Relaxed point defects in Mo36N19 (Cm)

Each is one defect in a periodic cell, named by the atoms that it adds and removes. Nearby atoms may have rearranged, and its site needn't be the most stable one. Unless it was free, the lattice is the bulk crystal's, which may come from another functional.

One N vacancy (Mo72N37), relaxed in r2SCAN:
109
Lattice="2.9684 9.0218 -0.0008 11.8738 0 -0.0031 5.9252 0 -12.1646" pbc="T T T"
Mo 17.802 1.461 -12.155
Mo 8.895 1.55 -12.155
Mo 8.902 4.463 -12.154
Mo 14.83 4.479 -12.164
Mo 17.804 4.54 -12.161
Mo 11.867 4.562 -12.157
Mo 11.863 7.47 -12.157
Mo 8.901 7.563 -12.149
Mo 10.258 0.001 -10.34
Mo 16.215 -0.001 -10.34
Mo 7.305 3.011 -10.325
Mo 13.235 3.015 -10.334
Mo 10.267 6.015 -10.325
Mo 16.21 6.004 -10.336
Mo 16.483 9.02 -10.318
Mo 7.584 0.001 -10.113
N 11.89 1.383 -10.057
Mo 10.561 3.007 -10.077
Mo 16.484 3.002 -10.105
Mo 7.577 6.02 -10.079
Mo 13.527 6.012 -10.103
N 14.859 7.635 -10.061
N 5.974 1.38 -10.011
N 8.937 1.634 -10.013
N 14.871 1.632 -10.049
N 8.936 4.388 -10.006
N 14.873 4.38 -10.018
N 11.901 4.639 -10.008
N 17.844 4.636 -10.018
N 11.907 7.387 -10.016
N 17.839 7.39 -10.048
N 8.94 7.645 -10.009
N 16.359 9.021 -8.194
N 4.462 0.001 -8.096
N 7.423 3.006 -8.096
N 13.358 3.029 -8.101
N 10.392 6.015 -8.097
N 16.325 5.993 -8.102
N 13.332 9.021 -8.108
Mo 5.934 1.491 -7.858
Mo 8.922 1.521 -7.858
Mo 11.848 1.526 -7.888
Mo 14.911 1.585 -7.866
Mo 5.956 4.537 -7.861
Mo 8.915 4.496 -7.853
Mo 11.879 4.517 -7.854
Mo 14.856 4.493 -7.863
Mo 17.882 7.436 -7.868
Mo 8.905 7.532 -7.86
Mo 11.891 7.498 -7.857
Mo 14.816 7.496 -7.887
Mo 7.433 0 -6.116
Mo 4.464 3.012 -6.11
Mo 10.399 3.008 -6.125
Mo 7.432 6.011 -6.116
Mo 13.37 6.01 -6.12
Mo 16.35 9.02 -6.074
Mo 10.403 0 -6.021
Mo 7.418 3.007 -6.022
Mo 13.356 3.002 -6.019
Mo 10.388 6.017 -6.023
Mo 16.321 6.016 -6.02
Mo 7.415 9.021 -6.011
Mo 2.967 1.515 -4.269
Mo 5.938 1.49 -4.282
Mo 8.908 1.52 -4.286
Mo 11.88 1.481 -4.275
Mo 5.937 4.53 -4.278
Mo 8.903 4.495 -4.286
Mo 11.871 4.527 -4.288
Mo 14.842 4.492 -4.281
Mo 5.933 7.508 -4.269
Mo 8.908 7.532 -4.284
Mo 11.88 7.502 -4.287
Mo 14.848 7.539 -4.273
N 7.432 -0.001 -4.039
N 13.371 0 -3.986
N 4.462 3.006 -4.036
N 10.399 3.009 -4.05
N 7.429 6.015 -4.042
N 13.369 6.013 -4.045
Mo 10.228 0.001 -2.055
N 5.913 1.373 -2.139
N 11.839 1.38 -2.129
N 2.94 1.626 -2.126
N 8.878 1.634 -2.144
N 2.944 4.379 -2.127
N 8.879 4.387 -2.137
N 5.907 4.636 -2.128
N 11.853 4.64 -2.136
N 5.905 7.395 -2.128
N 11.85 7.389 -2.144
N 8.881 7.645 -2.142
N 14.808 7.644 -2.126
Mo 7.265 3.007 -2.039
Mo 13.201 3.006 -2.048
Mo 4.294 6.016 -2.037
Mo 10.235 6.015 -2.048
Mo 7.272 9.021 -2.042
Mo 1.602 0 -1.802
Mo 4.573 3.005 -1.82
Mo 10.523 3.017 -1.828
Mo 7.539 6.013 -1.826
Mo 13.494 6.005 -1.822
Mo 10.524 9.021 -1.812
Mo 5.943 1.476 -0.004
Mo 8.922 1.579 -0.009
Mo 11.889 7.445 -0.009
Mo 8.908 7.545 -0.008
